Orthorhombic Sr2CdPSb from first principles

This crystal was built from Sr2CdAsSb (Cmc21; itself a constructed crystal) by replacing As by P.

We optimised the atoms and lattice with plane-wave HSE06 in our DFT code, keeping the symmetry. We then ran mBJ (VASP) on the result. For comparison we relaxed it with r2SCAN (our DFT code) and the machine-learned potential PET-OMat-S.

Computing times, on virtual CPUs of a shared AMD EPYC server
Method | k-points | One run
HSE06 (our DFT code) | 4×4×2 | 93 s on 2 CPUs
r2SCAN (our DFT code) | 6×6×3 | 1.8 min on 1 CPU
mBJ (VASP) | 6×6×3 | not given
TASK (GPAW) | 6×6×3 | not given
DD-RSH-CAM (our DFT code) | 3×3×2 | 1.9 min on 1 CPU
PET-OMat-S | n/a | under 1 s on 1 CPU
One run is the wall time to compute the 10-atom cell from scratch, at fixed geometry with those k-points, plus any analysis of its bands, orbitals and charges, which differs between methods. One run of DD-RSH-CAM (our DFT code) leaves out the run for its permittivity. Semilocal runs correct the energies, forces and stresses of HSE06 (our DFT code) for a coarse k-mesh, and a single run's time leaves them out.

Spin-orbit coupling is left out of the properties listed below, though the crystal holds Sb. The formation energy's elemental references include orthorhombic P. The HSE06 k-mesh is coarse, which can put its gap about 0.05 eV off.

data_Sr2CdPSb
_symmetry_space_group_name_H-M 'Cmc21'
_symmetry_Int_Tables_number 36
_cell_length_a 4.51
_cell_length_b 16.864
_cell_length_c 8.004
_cell_angle_alpha 90
_cell_angle_beta 90
_cell_angle_gamma 90
loop_
_atom_site_label
_atom_site_fract_x
_atom_site_fract_y
_atom_site_fract_z
P1 0 0.1718 0.2481
Sr1 0 0.0401 0.4984
Sr2 0 0.2177 0.8791
Cd1 0 0.5971 0.1634
Sb1 0 0.429 0.2958

Property | Method and value
Band gap (eV) | HSE06 gives 1.00, r2SCAN gives 0.76, mBJ gives 1.09
Formation energy (eV/atom) | HSE06 gives −0.999, r2SCAN gives −1.064, PET-OMat-S gives −0.875
Volume per atom (Å³) | HSE06 gives 30.44, r2SCAN gives 30.48, PET-OMat-S gives 30.89
Bulk modulus (GPa) | PET-OMat-S gives 33
Harmonic-mean electron mass (m_e) | r2SCAN gives 0.165
Harmonic-mean hole mass (m_e) | r2SCAN gives 0.38
Shear modulus (GPa) | PET-OMat-S gives 11
Debye temperature from elasticity (K) | PET-OMat-S gives 165

In HSE06 the gap is direct. PBEsol in our DFT code disagrees on the Debye temperature from elasticity, giving 242 K. TASK in the program GPAW disagrees on the band gap, giving 1.38 eV.

At 0 K, HSE06 finds no imaginary vibration at the zone centre.